Relaxed point defects in CaGe4O9 (C2)

Each is one defect in a periodic cell, named by the atoms that it adds and removes. Nearby atoms may have rearranged, and its site needn't be the most stable one. Unless it was free, the lattice is the bulk crystal's, which may come from another functional.

One interstitial Au atom (AuCa5Ge20O45, charge +2, atomic moments summing to 1 μB), relaxed in r2SCAN:
71
Lattice="0.5409 -5.5596 -8.4659 0.5409 5.5596 -8.4659 9.28 0 -4.2446" pbc="T T T"
O 9.359 -2.064 -17.636
O 6.039 0.837 -17.41
Ca 8.358 -0.024 -16.992
O 3.375 0.955 -16.353
O 7.308 -2.059 -16.226
Ge 9.239 3.095 -15.559
O 5.541 1.995 -15.208
O 5.156 -0.816 -14.991
O 2.191 -0.881 -14.794
Ge 3.646 0.136 -14.81
O 9.414 -0.932 -14.702
O 9.147 1.794 -14.364
O 1.801 1.812 -14.311
Ge 8.863 -2.479 -14.045
Ge 5.193 3.19 -13.979
O 7.274 -2.071 -13.402
Ca 6.445 0.093 -13.176
O 3.999 0.821 -13.219
Ge 6.158 -3.466 -12.747
O 9.753 -3.137 -12.65
O 6.243 2.582 -12.689
O 2.565 -3.036 -12.632
Ge 2.624 2.021 -12.646
O 8.538 0.792 -12.157
O 5.153 -1.967 -12.121
O 1.366 0.742 -12.103
O 8.778 3.504 -11.994
O 1.578 3.476 -11.896
Ge 3.612 -2.368 -11.372
Ge 7.181 3.213 -11.312
O 6.907 -3.683 -11.022
O 3.471 1.904 -10.967
Ge 5.189 -5.336 -10.579
O 3.135 -0.846 -10.605
Ge 8.748 0.053 -10.576
O 6.647 4.721 -10.588
O 7.205 -0.852 -10.511
Ge 1.602 0.06 -10.494
O 3.691 4.77 -10.535
O 3.487 -3.634 -10.156
O 6.939 1.913 -10.143
Ge 6.792 -2.44 -9.795
Ca 5.091 0.437 -9.832
Ge 3.17 3.241 -9.847
O 5.257 -1.97 -9.065
O 1.62 3.511 -9.06
O 9.056 0.772 -9.001
O 1.898 0.756 -8.865
O 4.253 2.552 -8.598
O 7.833 -3.095 -8.509
Ge 4.222 -3.434 -8.445
Ge 0.558 2.077 -8.392
Ge 7.816 2.062 -8.438
O 6.477 0.793 -7.978
O 2.998 -2.013 -7.787
Au 3.357 0.087 -7.417
Ge 5.129 3.186 -7.19
Ge 1.436 -2.512 -7.065
O 8.612 1.829 -6.768
O 1.39 1.877 -6.73
Ge 6.614 0.088 -6.381
O 0.911 -0.983 -6.339
O 8.004 -1.032 -6.325
O 5.013 -0.758 -6.25
O 4.805 1.937 -5.998
Ge 1.149 3.17 -5.562
O 3.065 -2.049 -4.854
O 6.923 0.82 -4.814
Ca 9.225 -0.02 -4.253
Ca 2.008 0.009 -4.102
O 4.337 0.818 -3.755

One interstitial Au atom (AuCa5Ge20O45, charge +4, atomic moments summing to 0.9 μB), loosely relaxed in r2SCAN:
71
Lattice="0.5409 -5.5596 -8.4659 0.5409 5.5596 -8.4659 9.28 0 -4.2446" pbc="T T T"
Ca 10.319 0.002 -21.138
O 9.348 -2.058 -17.564
O 6.013 0.78 -17.447
Ca 8.357 -0.023 -17.03
O 3.384 1.005 -16.322
O 7.262 -2.135 -16.161
Ge 9.282 3.089 -15.47
O 5.612 1.987 -15.241
O 5.083 -1.01 -15.018
Ge 3.653 0.04 -14.866
O 2.133 -0.865 -14.8
O 9.437 -0.898 -14.661
O 9.398 1.728 -14.324
O 1.684 1.839 -14.335
Ge 8.893 -2.456 -14.063
Ge 5.162 3.097 -13.968
O 7.263 -2.129 -13.424
Ca 6.481 0.057 -13.295
O 4.01 0.801 -13.314
O 9.772 -3.112 -12.665
Ge 2.571 1.92 -12.731
O 6.214 2.52 -12.668
O 2.613 -3.006 -12.616
Ge 6.363 -3.404 -12.452
O 1.345 0.639 -12.167
O 8.578 0.784 -12.17
O 5.223 -1.966 -12.062
O 8.79 3.484 -11.999
O 1.623 3.472 -11.796
Ge 3.646 -2.345 -11.347
Ge 7.195 3.173 -11.327
O 3.327 1.78 -11.031
O 7.195 -3.626 -10.877
O 3.585 4.821 -10.737
Ge 5.137 -5.45 -10.581
O 3.151 -0.829 -10.594
Ge 8.742 0.087 -10.566
O 6.638 4.693 -10.642
Ge 1.63 0.129 -10.478
O 7.215 -0.83 -10.45
O 3.469 -3.618 -10.138
O 7.022 1.873 -10.145
Ge 3.044 3.269 -10.089
Ca 5.108 0.491 -9.967
Ge 6.87 -2.392 -9.668
O 5.269 -1.991 -9.059
O 4.485 2.803 -9.119
O 9.043 0.754 -8.952
O 1.714 3.496 -8.947
O 2.038 0.708 -8.744
Ge 4.255 -3.456 -8.454
Ge 7.811 2.059 -8.412
O 7.812 -3.106 -8.35
Ge 0.63 2.073 -8.31
O 6.424 0.787 -7.945
O 2.995 -1.942 -7.789
Ge 4.992 3.102 -7.479
Au 3.487 -0.005 -7.419
Ge 1.416 -2.473 -7.059
O 8.573 1.78 -6.73
O 4.16 1.73 -6.613
O 1.328 1.855 -6.601
Ge 6.625 0.044 -6.371
O 0.911 -0.949 -6.309
O 7.986 -1.082 -6.218
O 4.982 -0.783 -6.214
Ge 1.138 3.223 -5.484
O 3.021 -2.116 -4.897
O 6.836 0.828 -4.816
Ca 2.003 0.047 -4.236
O 4.443 0.95 -3.689
